Relaxed structures from a DFT study of Co at the coincidence interface of Rh(111) with Ti-terminated TiN(111)

They can include metastable forms and reference structures, such as a clean host or a free molecule. Learned potentials proposed many of the starting structures, and made any amorphous part.

A periodic cell (CoN39Rh95Ti52, net moment 2.6 μB), relaxed in r2SCAN with the first 42 atoms held:
187
Lattice="10.7495 0 0 -5.3747 9.3093 0 5.3747 -3.1031 22.6404" pbc="T T T"
N -0.007 6.211 18.443
N 8.236 -2.382 18.465
N 11.131 -1.672 18.489
N 14.062 -0.972 18.465
N 6.213 -0.243 18.474
N 9.096 0.505 18.489
N 11.999 1.18 18.489
N 4.157 1.887 18.52
N 7.029 2.67 18.52
N 9.928 3.368 18.465
N 2.043 4.051 18.474
N 4.915 4.766 18.52
N 7.847 5.515 18.474
Ti 10.742 0.004 19.644
Ti 12.8 -2.107 19.669
Ti 4.987 -1.451 19.657
Ti 7.885 -0.723 19.669
Ti 2.906 0.68 19.663
Ti 5.868 1.402 19.665
Ti 8.7 2.19 19.663
Ti 11.541 2.843 19.669
Ti 3.639 3.527 19.665
Ti 6.594 4.395 19.665
Ti 9.505 5.058 19.657
Ti 1.61 5.716 19.657
Ti 4.495 6.453 19.663
Rh 3.951 -0.752 21.787
Rh 6.628 -0.761 21.791
Rh 9.431 -0.79 21.755
Rh 12.085 -0.733 21.755
Rh 8.003 1.464 21.804
Rh 10.709 1.537 21.755
Rh 2.626 1.647 21.804
Rh 9.418 3.81 21.787
Rh 1.387 3.95 21.791
Rh 8.087 6.134 21.791
Rh -0.007 6.211 21.763
Rh 5.473 6.212 21.804
Rh 2.733 6.264 21.787
Rh 5.28 1.582 21.918
Rh 6.732 3.795 21.918
Rh 4.089 3.946 21.918
Rh -0.028 1.543 1.427
Rh 8.06 1.535 1.411
Rh 2.662 1.56 1.411
Rh 5.385 1.555 1.406
Rh -1.39 3.88 1.449
Rh 1.297 3.86 1.44
Rh 4.013 3.866 1.407
Rh 6.702 3.9 1.407
Rh 2.704 6.177 1.448
Rh 5.381 6.225 1.411
Rh -2.695 6.256 1.439
Rh 1.376 8.514 1.439
Rh 4.046 8.521 1.424
Rh -4.036 8.563 1.424
Rh -1.335 8.575 1.448
Rh -0.006 6.211 1.482
Rh 1.331 0.788 3.612
Rh 4.029 0.791 3.618
Rh 6.715 0.779 3.606
Rh 9.393 0.772 3.615
Rh -0.025 3.099 3.622
Rh 2.678 3.103 3.616
Rh 5.366 3.104 3.609
Rh 8.038 3.102 3.617
Rh -1.364 5.435 3.623
Rh 1.337 5.424 3.629
Rh 4.034 5.423 3.616
Rh 6.709 5.438 3.613
Rh -2.691 7.78 3.622
Rh -0.001 7.771 3.63
Rh 2.692 7.751 3.622
Rh 5.376 7.762 3.616
Rh 2.689 -0.002 5.822
Rh 5.366 0.001 5.824
Rh 8.062 0.009 5.804
Rh 10.743 0.005 5.812
Rh 1.331 2.312 5.807
Rh 4.024 2.319 5.81
Rh 6.71 2.332 5.806
Rh 9.393 2.332 5.811
Rh 2.674 4.638 5.803
Rh -0.021 4.653 5.794
Rh 5.358 4.656 5.808
Rh 8.041 4.671 5.8
Rh -1.356 7.007 5.806
Rh 1.343 6.983 5.796
Rh 4.022 6.983 5.81
Rh 6.7 6.996 5.806
Rh -0.016 6.223 7.937
Co 4.059 -0.751 7.957
Rh 6.741 -0.769 7.969
Rh 9.403 -0.788 8.012
Rh 12.1 -0.758 8.008
Rh 2.707 1.533 8.011
Rh 5.381 1.556 7.995
Rh 8.042 1.571 8.009
Rh 10.725 1.554 8.012
Rh 1.318 3.843 7.975
Rh 4.019 3.85 7.998
Rh 6.688 3.896 7.997
Rh 9.356 3.911 7.98
Rh 2.675 6.165 7.982
Rh 5.353 6.195 8.009
Rh 8.034 6.253 7.971
Rh 1.272 5.377 10.143
Rh -1.369 5.532 10.147
Rh 0.064 7.749 10.113
Rh -0.109 3.107 10.249
Rh -2.627 7.857 10.218
Rh 9.4 0.742 10.298
Rh 1.312 0.794 10.299
Rh 4.107 0.756 10.256
Rh 6.777 0.756 10.27
Rh 2.631 3.054 10.271
Rh 5.367 3.107 10.298
Rh 8.023 3.183 10.262
Rh 3.976 5.371 10.26
Rh 6.694 5.507 10.267
Rh 2.733 7.671 10.255
Rh 5.401 7.779 10.302
Ti 4.864 -1.39 12.38
Ti 7.83 -0.671 12.393
Ti 10.74 0.004 12.411
Ti 2.851 0.734 12.387
Ti 5.75 1.462 12.4
Ti 8.683 2.116 12.386
Ti 0.864 2.866 12.394
Ti 3.751 3.606 12.4
Ti 6.605 4.263 12.4
Ti 9.514 4.925 12.393
Ti 1.722 5.789 12.392
Ti 4.569 6.475 12.388
Ti 7.41 7.132 12.377
N 0.444 4.553 13.537
N -1.671 6.651 13.531
N 1.202 7.431 13.53
N 9.486 -1.171 13.565
N 12.389 -0.495 13.562
N 4.522 0.253 13.578
N 7.421 0.982 13.591
N 10.353 1.682 13.566
N 2.499 2.393 13.591
N 5.368 3.109 13.614
N 8.262 3.803 13.582
N 3.318 5.269 13.583
N 6.185 5.954 13.587
Ti -0.009 6.212 14.739
Ti 11.146 -1.672 14.786
Ti 3.291 -0.961 14.768
Ti 6.186 -0.227 14.768
Ti 9.09 0.496 14.789
Ti 11.994 1.191 14.789
Ti 4.133 1.909 14.783
Ti 7.024 2.64 14.786
Ti 9.928 3.344 14.773
Ti 2.07 4.066 14.771
Ti 4.946 4.777 14.784
Ti 7.844 5.487 14.769
Ti 2.884 6.941 14.773
N 12.803 -2.152 16.021
N 4.951 -1.43 16.01
N 7.843 -0.701 16.022
N 10.742 0.005 16.027
N 2.892 0.71 16.031
N 5.783 1.44 16.043
N 8.682 2.162 16.033
N 11.581 2.868 16.023
N 3.716 3.582 16.043
N 6.605 4.303 16.043
N 9.505 5.018 16.011
N 1.645 5.738 16.011
N 4.53 6.452 16.032
Ti 6.602 -1.899 17.271
Ti 9.491 -1.181 17.266
Ti 12.395 -0.486 17.265
Ti 4.547 0.236 17.285
Ti 7.445 0.969 17.283
Ti 10.34 1.682 17.266
Ti 2.477 2.378 17.283
Ti 5.368 3.108 17.315
Ti 8.265 3.835 17.285
Ti 0.415 4.543 17.272
Ti 3.291 5.254 17.286
Ti 6.181 5.976 17.282
Ti 9.086 6.68 17.27

A periodic cell (CoN39Rh95Ti52, net moment 2.7 μB), relaxed in r2SCAN with the first 42 atoms held:
187
Lattice="10.7495 0 0 -5.3747 9.3093 0 5.3747 -3.1031 22.6404" pbc="T T T"
N -0.007 6.211 18.443
N 8.236 -2.382 18.465
N 11.131 -1.672 18.489
N 14.062 -0.972 18.465
N 6.213 -0.243 18.474
N 9.096 0.505 18.489
N 11.999 1.18 18.489
N 4.157 1.887 18.52
N 7.029 2.67 18.52
N 9.928 3.368 18.465
N 2.043 4.051 18.474
N 4.915 4.766 18.52
N 7.847 5.515 18.474
Ti 10.742 0.004 19.644
Ti 12.8 -2.107 19.669
Ti 4.987 -1.451 19.657
Ti 7.885 -0.723 19.669
Ti 2.906 0.68 19.663
Ti 5.868 1.402 19.665
Ti 8.7 2.19 19.663
Ti 11.541 2.843 19.669
Ti 3.639 3.527 19.665
Ti 6.594 4.395 19.665
Ti 9.505 5.058 19.657
Ti 1.61 5.716 19.657
Ti 4.495 6.453 19.663
Rh 3.951 -0.752 21.787
Rh 6.628 -0.761 21.791
Rh 9.431 -0.79 21.755
Rh 12.085 -0.733 21.755
Rh 8.003 1.464 21.804
Rh 10.709 1.537 21.755
Rh 2.626 1.647 21.804
Rh 9.418 3.81 21.787
Rh 1.387 3.95 21.791
Rh 8.087 6.134 21.791
Rh -0.007 6.211 21.763
Rh 5.473 6.212 21.804
Rh 2.733 6.264 21.787
Rh 5.28 1.582 21.918
Rh 6.732 3.795 21.918
Rh 4.089 3.946 21.918
Rh -0.028 1.541 1.423
Rh 8.064 1.534 1.41
Rh 2.663 1.559 1.414
Rh 5.389 1.553 1.406
Rh -1.386 3.875 1.45
Rh 1.3 3.859 1.439
Rh 4.015 3.865 1.406
Rh 6.703 3.897 1.409
Rh 2.707 6.176 1.447
Rh 5.383 6.225 1.411
Rh -2.691 6.257 1.442
Rh 1.379 8.513 1.44
Rh 4.048 8.521 1.423
Rh -4.033 8.563 1.424
Rh -1.332 8.575 1.446
Rh -0.003 6.21 1.482
Rh 1.338 0.786 3.616
Rh 4.03 0.794 3.617
Rh 6.716 0.776 3.614
Rh 9.399 0.771 3.616
Rh -0.023 3.098 3.615
Rh 2.682 3.1 3.616
Rh 5.373 3.107 3.599
Rh 8.042 3.101 3.615
Rh -1.358 5.436 3.628
Rh 1.343 5.419 3.629
Rh 4.037 5.42 3.617
Rh 6.713 5.437 3.613
Rh 2.698 7.748 3.621
Rh -2.689 7.776 3.618
Rh 0.004 7.769 3.629
Rh 5.38 7.761 3.616
Rh 2.686 0.016 5.823
Rh 5.385 0.01 5.804
Rh 8.073 0.007 5.807
Rh 10.749 0.002 5.815
Rh 1.345 2.308 5.818
Rh 4.019 2.313 5.824
Rh 6.713 2.336 5.804
Rh 9.401 2.331 5.805
Rh -0.011 4.642 5.795
Rh 2.681 4.633 5.804
Rh 5.361 4.649 5.805
Rh 8.043 4.667 5.803
Rh -1.353 6.997 5.795
Rh 1.35 6.978 5.796
Rh 4.03 6.977 5.811
Rh 6.707 6.995 5.805
Rh -0.002 6.204 7.94
Rh 6.754 -0.771 7.975
Rh 9.414 -0.793 8.012
Rh 4.064 -0.744 7.98
Rh 12.107 -0.744 8.012
Co 2.704 1.539 8.002
Rh 5.381 1.559 7.995
Rh 8.051 1.571 8.008
Rh 10.736 1.552 8.008
Rh 1.333 3.827 7.975
Rh 4.013 3.836 7.993
Rh 6.687 3.889 7.994
Rh 9.366 3.899 7.978
Rh 2.684 6.154 7.984
Rh 5.36 6.187 8.01
Rh 8.037 6.245 7.972
Rh 1.283 5.358 10.148
Rh -1.362 5.515 10.137
Rh 0.089 7.727 10.146
Rh -0.098 3.094 10.248
Rh 2.741 7.664 10.249
Rh 9.404 0.734 10.3
Rh 1.311 0.79 10.283
Rh 4.113 0.764 10.257
Rh 6.791 0.753 10.271
Rh 2.646 3.02 10.251
Rh 5.371 3.097 10.293
Rh 8.031 3.175 10.259
Rh 3.982 5.358 10.269
Rh 6.702 5.501 10.264
Rh 5.404 7.774 10.299
Rh -2.637 7.851 10.253
Ti 4.867 -1.391 12.392
Ti 7.827 -0.67 12.393
Ti 10.744 0.007 12.406
Ti 2.848 0.74 12.379
Ti 5.747 1.46 12.398
Ti 8.681 2.117 12.386
Ti 0.862 2.869 12.395
Ti 3.746 3.607 12.394
Ti 6.602 4.262 12.398
Ti 9.513 4.928 12.391
Ti 1.716 5.798 12.394
Ti 4.566 6.478 12.388
Ti 7.408 7.131 12.393
N 0.442 4.555 13.538
N -1.672 6.651 13.536
N 1.201 7.435 13.539
N 9.486 -1.168 13.564
N 12.389 -0.493 13.564
N 4.52 0.255 13.578
N 7.421 0.982 13.59
N 10.352 1.684 13.564
N 2.497 2.396 13.59
N 5.363 3.11 13.61
N 8.26 3.804 13.58
N 3.314 5.271 13.581
N 6.179 5.952 13.589
Ti -0.011 6.213 14.742
Ti 11.143 -1.67 14.788
Ti 3.288 -0.957 14.771
Ti 6.187 -0.224 14.772
Ti 9.089 0.497 14.787
Ti 11.994 1.192 14.786
Ti 4.13 1.911 14.781
Ti 7.021 2.64 14.783
Ti 9.926 3.345 14.772
Ti 2.068 4.067 14.769
Ti 4.943 4.778 14.784
Ti 7.842 5.486 14.77
Ti 2.882 6.943 14.773
N 12.802 -2.152 16.022
N 4.95 -1.429 16.012
N 7.843 -0.699 16.023
N 10.742 0.006 16.026
N 2.891 0.712 16.032
N 5.782 1.441 16.043
N 8.681 2.163 16.032
N 11.58 2.869 16.022
N 3.714 3.583 16.043
N 6.603 4.303 16.043
N 9.504 5.018 16.012
N 1.644 5.739 16.012
N 4.529 6.452 16.032
Ti 6.601 -1.898 17.272
Ti 9.491 -1.18 17.266
Ti 12.395 -0.486 17.266
Ti 4.547 0.236 17.285
Ti 7.445 0.97 17.283
Ti 10.34 1.683 17.266
Ti 2.476 2.378 17.282
Ti 5.368 3.108 17.314
Ti 8.264 3.835 17.285
Ti 0.415 4.543 17.272
Ti 3.29 5.254 17.286
Ti 6.181 5.976 17.282
Ti 9.086 6.68 17.271

A periodic cell (CoN39Rh95Ti52, net moment 2.3 μB), relaxed in r2SCAN with the first 42 atoms held:
187
Lattice="10.7495 0 0 -5.3747 9.3093 0 5.3747 -3.1031 22.6404" pbc="T T T"
N -0.007 6.211 18.443
N 8.236 -2.382 18.465
N 11.131 -1.672 18.489
N 14.062 -0.972 18.465
N 6.213 -0.243 18.474
N 9.096 0.505 18.489
N 11.999 1.18 18.489
N 4.157 1.887 18.52
N 7.029 2.67 18.52
N 9.928 3.368 18.465
N 2.043 4.051 18.474
N 4.915 4.766 18.52
N 7.847 5.515 18.474
Ti 10.742 0.004 19.644
Ti 12.8 -2.107 19.669
Ti 4.987 -1.451 19.657
Ti 7.885 -0.723 19.669
Ti 2.906 0.68 19.663
Ti 5.868 1.402 19.665
Ti 8.7 2.19 19.663
Ti 11.541 2.843 19.669
Ti 3.639 3.527 19.665
Ti 6.594 4.395 19.665
Ti 9.505 5.058 19.657
Ti 1.61 5.716 19.657
Ti 4.495 6.453 19.663
Rh 3.951 -0.752 21.787
Rh 6.628 -0.761 21.791
Rh 9.431 -0.79 21.755
Rh 12.085 -0.733 21.755
Rh 8.003 1.464 21.804
Rh 10.709 1.537 21.755
Rh 2.626 1.647 21.804
Rh 9.418 3.81 21.787
Rh 1.387 3.95 21.791
Rh 8.087 6.134 21.791
Rh -0.007 6.211 21.763
Rh 5.473 6.212 21.804
Rh 2.733 6.264 21.787
Rh 5.28 1.582 21.918
Rh 6.732 3.795 21.918
Rh 4.089 3.946 21.918
Rh 8.057 1.544 1.409
Rh -0.035 1.552 1.423
Rh 2.657 1.568 1.411
Rh 5.383 1.562 1.407
Rh -1.397 3.884 1.448
Rh 1.293 3.868 1.44
Rh 4.01 3.874 1.407
Rh 6.698 3.907 1.407
Rh 2.701 6.185 1.448
Rh 5.377 6.232 1.412
Rh -2.698 6.263 1.439
Rh 1.373 8.522 1.439
Rh 4.042 8.531 1.424
Rh -4.041 8.572 1.423
Rh -1.339 8.582 1.444
Rh -0.011 6.218 1.482
Rh 1.326 0.799 3.613
Rh 4.021 0.805 3.615
Rh 6.706 0.79 3.611
Rh 9.387 0.786 3.614
Rh -0.03 3.112 3.622
Rh 2.671 3.116 3.613
Rh 5.359 3.118 3.609
Rh 8.032 3.116 3.617
Rh 1.333 5.434 3.628
Rh 4.027 5.435 3.616
Rh 6.701 5.45 3.613
Rh -1.37 5.45 3.627
Rh -2.702 7.791 3.618
Rh -0.005 7.781 3.624
Rh 2.688 7.762 3.62
Rh 5.368 7.774 3.616
Rh 2.672 0.022 5.805
Rh 5.373 0.026 5.798
Rh 8.061 0.025 5.802
Rh 10.733 0.021 5.814
Rh 1.32 2.336 5.804
Rh 4.016 2.336 5.81
Rh 6.704 2.352 5.805
Rh 9.384 2.351 5.809
Rh -0.027 4.667 5.797
Rh 2.667 4.653 5.803
Rh 5.348 4.669 5.808
Rh 8.028 4.683 5.802
Rh -1.366 7.006 5.783
Rh 1.336 6.997 5.794
Rh 4.014 6.997 5.808
Rh 6.69 7.012 5.807
Rh -0.026 6.237 7.943
Rh 9.395 -0.768 8.014
Rh 4.048 -0.739 7.967
Rh 6.742 -0.747 7.967
Rh 12.082 -0.739 8.016
Rh 2.681 1.559 8.016
Rh 5.372 1.57 8.014
Rh 8.036 1.599 8.009
Rh 10.709 1.58 8.011
Rh 1.306 3.869 7.982
Rh 4.007 3.867 8
Rh 6.674 3.913 8
Rh 9.344 3.934 7.989
Rh 2.666 6.181 7.982
Rh 5.34 6.211 8.01
Rh 8.015 6.263 7.975
Co 4.091 0.846 10.147
Rh 1.249 5.417 10.15
Rh 0.057 7.814 10.134
Rh -1.393 5.592 10.166
Rh 2.718 7.7 10.247
Rh 2.741 -1.345 10.267
Rh 1.28 0.84 10.297
Rh 6.772 0.785 10.263
Rh 9.389 0.772 10.309
Rh -0.124 3.142 10.257
Rh 2.621 3.065 10.274
Rh 5.346 3.113 10.3
Rh 8.011 3.218 10.271
Rh 3.956 5.387 10.265
Rh 6.672 5.535 10.275
Rh 5.394 7.811 10.303
Ti 4.879 -1.431 12.398
Ti 7.832 -0.679 12.396
Ti 10.741 -0.005 12.414
Ti 2.843 0.719 12.377
Ti 5.756 1.454 12.39
Ti 8.684 2.113 12.388
Ti 0.862 2.855 12.396
Ti 3.753 3.592 12.402
Ti 6.61 4.255 12.404
Ti 9.52 4.914 12.392
Ti 1.729 5.773 12.4
Ti 4.576 6.466 12.388
Ti 7.419 7.118 12.388
N 4.525 0.238 13.549
N 0.449 4.542 13.542
N -1.669 6.637 13.545
N 1.212 7.417 13.539
N 9.487 -1.179 13.568
N 12.394 -0.499 13.559
N 7.422 0.976 13.591
N 10.352 1.674 13.568
N 2.501 2.382 13.587
N 5.371 3.1 13.613
N 8.264 3.798 13.588
N 3.324 5.259 13.589
N 6.186 5.947 13.593
Ti -0.005 6.2 14.748
Ti 11.148 -1.675 14.788
Ti 3.294 -0.963 14.768
Ti 6.183 -0.233 14.76
Ti 9.09 0.491 14.791
Ti 11.996 1.185 14.788
Ti 4.136 1.896 14.776
Ti 7.025 2.632 14.787
Ti 9.929 3.337 14.777
Ti 2.074 4.053 14.773
Ti 4.95 4.771 14.786
Ti 7.847 5.48 14.773
Ti 2.887 6.936 14.774
N 12.804 -2.155 16.023
N 4.952 -1.435 16.011
N 7.843 -0.704 16.022
N 10.743 0.001 16.028
N 2.894 0.706 16.029
N 5.783 1.434 16.041
N 8.682 2.158 16.034
N 11.582 2.863 16.024
N 3.718 3.575 16.043
N 6.606 4.298 16.045
N 9.506 5.012 16.015
N 1.648 5.731 16.013
N 4.532 6.447 16.033
Ti 6.603 -1.899 17.272
Ti 9.493 -1.183 17.267
Ti 12.396 -0.489 17.266
Ti 4.548 0.234 17.284
Ti 7.445 0.967 17.282
Ti 10.341 1.68 17.266
Ti 2.478 2.375 17.282
Ti 5.368 3.106 17.314
Ti 8.265 3.833 17.285
Ti 0.416 4.541 17.274
Ti 3.291 5.252 17.286
Ti 6.182 5.974 17.284
Ti 9.087 6.678 17.271

A slab (CoN39Rh95Ti52, net moment 15 μB), relaxed in r2SCAN with the first 42 atoms held:
187
Lattice="10.7495 0 0 -5.3747 9.3093 0 0 0 33.36" pbc="T T F"
N -0.822 3.368 12.535
N 2.042 4.051 12.544
N -2.903 5.515 12.544
N -0.008 6.21 12.513
N 2.861 6.926 12.535
N -2.062 8.337 12.535
N 0.837 9.066 12.544
N 9.095 0.505 12.559
N 1.25 1.18 12.559
N 4.157 1.887 12.59
N 7.029 2.67 12.59
N 4.915 4.766 12.59
N 5.756 7.637 12.559
Ti 10.742 0.004 13.714
Ti 2.906 0.68 13.732
Ti 5.868 1.401 13.734
Ti 8.7 2.19 13.732
Ti 0.792 2.842 13.739
Ti 3.639 3.526 13.734
Ti 6.594 4.394 13.734
Ti -1.244 5.057 13.727
Ti 1.609 5.716 13.727
Ti 4.495 6.453 13.732
Ti -3.324 7.202 13.739
Ti -0.388 7.858 13.727
Ti 2.509 8.586 13.739
Rh -0.04 1.537 15.825
Rh -0.008 6.21 15.833
Rh 4.056 8.519 15.825
Rh -4.039 8.576 15.825
Rh 8.003 1.464 15.874
Rh 2.625 1.646 15.874
Rh -1.332 3.81 15.857
Rh 1.386 3.95 15.861
Rh -2.662 6.133 15.861
Rh 5.472 6.212 15.874
Rh 2.733 6.264 15.857
Rh 1.253 8.548 15.861
Rh -1.425 8.557 15.857
Rh 5.28 1.582 15.988
Rh 6.731 3.795 15.988
Rh 4.089 3.945 15.988
Ti 10.741 0.005 6.5
Ti 2.886 0.721 6.503
Ti 5.779 1.438 6.508
Ti 8.673 2.153 6.503
Ti 0.819 2.868 6.503
Ti 3.713 3.585 6.508
Ti 6.606 4.3 6.508
Ti -1.249 5.016 6.503
Ti 1.647 5.734 6.503
Ti 4.54 6.449 6.503
Ti -3.317 7.165 6.503
Ti -0.423 7.883 6.503
Ti 2.472 8.599 6.503
N 4.541 0.244 7.633
N 7.434 0.962 7.632
N -0.42 1.676 7.629
N 2.475 2.39 7.632
N 5.367 3.107 7.636
N 8.26 3.824 7.633
N 0.407 4.538 7.629
N 3.3 5.255 7.633
N 6.191 5.971 7.632
N -1.664 6.688 7.629
N 1.233 7.406 7.629
N 4.125 8.121 7.629
N -3.729 8.835 7.629
Ti 9.088 0.485 8.841
Ti 1.235 1.196 8.841
Ti -0.837 3.348 8.842
Ti 2.059 4.058 8.842
Ti -2.905 5.497 8.842
Ti -0.008 6.211 8.838
Ti 2.886 6.925 8.842
Ti 5.778 7.642 8.841
Ti -2.073 8.36 8.842
Ti 0.823 9.077 8.842
Ti 4.13 1.913 8.851
Ti 7.02 2.633 8.851
Ti 4.952 4.776 8.851
N 10.742 0.004 10.095
N 2.889 0.716 10.098
N 5.783 1.44 10.106
N 8.677 2.158 10.098
N 0.825 2.866 10.093
N 3.715 3.581 10.106
N 6.603 4.301 10.106
N -1.249 5.017 10.088
N 1.646 5.733 10.088
N 4.534 6.449 10.098
N -3.321 7.162 10.093
N -0.421 7.882 10.088
N 2.472 8.604 10.093
Ti -0.411 1.68 11.343
Ti 4.117 8.126 11.343
Ti -3.729 8.825 11.343
Ti 4.551 0.238 11.36
Ti 7.446 0.971 11.359
Ti 2.477 2.375 11.359
Ti 5.367 3.108 11.387
Ti 8.26 3.836 11.36
Ti 0.413 4.54 11.351
Ti 3.289 5.249 11.36
Ti 6.177 5.977 11.359
Ti -1.665 6.681 11.351
Ti 1.228 7.411 11.352
Rh 1.329 0.796 18.113
Rh 6.673 0.76 18.146
Rh 9.39 0.765 18.114
Rh 0.009 3.121 18.118
Rh 2.682 3.153 18.146
Rh -1.332 5.417 18.142
Rh 6.75 5.412 18.146
Rh 1.343 5.46 18.141
Rh -2.691 7.742 18.119
Rh -0.032 7.755 18.141
Rh 2.661 7.77 18.119
Rh 5.386 7.762 18.113
Rh 3.982 0.775 18.153
Rh 5.368 3.108 18.193
Rh 8.081 3.074 18.152
Rh 4.041 5.474 18.153
Rh 2.666 0.001 20.32
Rh 5.349 0.001 20.328
Rh 8.051 0.007 20.317
Rh 10.743 0.005 20.308
Rh -1.34 2.321 20.32
Rh 1.342 2.334 20.317
Rh 4.019 2.337 20.343
Rh 6.71 2.324 20.343
Rh -2.681 4.644 20.328
Rh 0.004 4.656 20.323
Rh 2.687 4.678 20.327
Rh 5.375 4.661 20.343
Rh -1.358 6.978 20.323
Rh 1.334 6.997 20.323
Rh 4.028 7.001 20.32
Rh 6.711 6.981 20.318
Rh -0.002 1.555 22.526
Rh 2.684 1.557 22.527
Rh 5.369 1.564 22.539
Rh 8.057 1.557 22.528
Rh -1.346 3.881 22.523
Rh 1.342 3.884 22.522
Rh 4.035 3.881 22.54
Rh 6.708 3.878 22.539
Rh -2.692 6.208 22.523
Rh -0.004 6.211 22.52
Rh 2.685 6.213 22.523
Rh 5.371 6.209 22.528
Rh -4.037 8.537 22.526
Rh -1.35 8.538 22.523
Rh 1.338 8.54 22.523
Rh 4.027 8.541 22.526
Rh 1.34 0.782 24.708
Rh 4.034 0.797 24.702
Rh 6.701 0.797 24.702
Rh 9.396 0.783 24.708
Rh -0.004 3.107 24.7
Rh 2.701 3.108 24.702
Co 5.369 3.108 24.73
Rh 8.037 3.108 24.703
Rh -1.351 5.433 24.697
Rh 1.341 5.435 24.697
Rh 4.035 5.419 24.702
Rh 6.703 5.418 24.702
Rh -2.696 7.761 24.701
Rh -0.008 7.764 24.697
Rh 2.681 7.765 24.701
Rh 5.368 7.759 24.708
Rh 4.047 2.341 26.827
Rh 6.698 2.342 26.828
Rh 5.37 4.638 26.827
Rh -0.001 4.658 26.849
Rh -1.348 6.986 26.849
Rh 1.341 6.987 26.849
Rh -0.003 0.005 26.858
Rh 2.685 0.003 26.855
Rh 5.371 0.004 26.852
Rh 8.057 0.007 26.855
Rh -1.346 2.333 26.855
Rh 1.345 2.332 26.856
Rh 2.685 4.659 26.853
Rh 8.059 4.658 26.852
Rh 4.026 6.986 26.855
Rh 6.713 6.983 26.855
